Relaxed point defects in NiTeO3 (Pbca)

Each is one defect in a periodic cell, named by the atoms that it adds and removes. Nearby atoms may have rearranged, and its site needn't be the most stable one. Unless it was free, the lattice is the bulk crystal's, which may come from another functional.

One O vacancy (Ni16O47Te16), relaxed in r2SCAN+U:
79
Lattice="7.1946 -6.1536 0 14.3891 0 0 0 0 12.6933" pbc="T T T"
O 10.607 -0.912 0.841
O 14.732 -3.972 0.887
O 7.556 -3.943 0.884
O 3.249 -0.899 0.874
Ni 11.494 -5.35 1.137
Ni 18.741 -5.322 1.113
Ni 13.691 -2.281 1.105
Ni 6.52 -2.203 1.134
O 13.287 -0.166 1.142
O 11.956 -3.297 1.216
O 4.777 -3.242 1.171
O 6.007 -0.19 1.258
Te 7.68 -5.557 1.86
Te 3.154 -2.516 1.854
Te 10.361 -2.476 1.863
Te 14.806 -5.538 2.04
O 10.544 -4.914 2.896
O 17.86 -4.923 2.894
O 7.393 -1.856 2.923
O 14.536 -1.864 2.889
O 7.011 -4.916 3.492
O 3.769 -1.831 3.487
O 11.013 -1.832 3.501
Te 11.213 -5.585 4.501
Te 18.472 -5.596 4.517
Te 6.717 -2.514 4.523
Te 13.906 -2.539 4.499
O 15.532 -3.354 5.099
O 8.316 -3.262 5.248
Ni 2.869 -2.289 5.238
Ni 10.063 -2.267 5.249
O 2.432 -0.208 5.215
O 9.653 -0.201 5.194
Ni 15.141 -5.37 5.259
Ni 7.893 -5.349 5.256
O 11.083 -3.979 5.5
O 18.3 -3.984 5.5
O 14.08 -0.957 5.507
O 6.845 -0.858 5.462
O 7.48 -5.256 7.214
O 14.683 -5.236 7.195
O 3.242 -2.179 7.211
O 10.449 -2.172 7.223
O 11.909 -5.96 7.482
O 19.113 -5.961 7.497
Ni 11.486 -3.883 7.469
Ni 18.687 -3.882 7.467
O 6.036 -2.875 7.484
O 13.229 -2.879 7.496
Ni 6.456 -0.797 7.454
Ni 13.652 -0.814 7.479
Te 7.633 -3.638 8.202
Te 14.829 -3.634 8.215
Te 3.114 -0.562 8.198
Te 10.32 -0.562 8.217
O 10.608 -4.312 9.239
O 17.806 -4.306 9.232
O 7.338 -1.245 9.213
O 14.567 -1.24 9.232
O 6.988 -4.3 9.825
O 14.174 -4.3 9.823
O 3.768 -1.225 9.814
O 10.987 -1.231 9.824
Te 18.458 -3.625 10.847
Te 11.254 -3.646 10.862
Te 13.929 -0.573 10.863
Te 6.757 -0.55 10.853
O 15.586 -5.944 11.445
O 8.339 -5.95 11.541
Ni 7.91 -3.872 11.596
Ni 15.121 -3.91 11.625
O 9.654 -2.878 11.557
O 16.85 -2.88 11.551
Ni 2.881 -0.807 11.594
Ni 10.105 -0.795 11.602
O 11.113 -5.254 11.849
O 18.345 -5.234 11.836
O 14.084 -2.186 11.839
O 6.896 -2.152 11.851
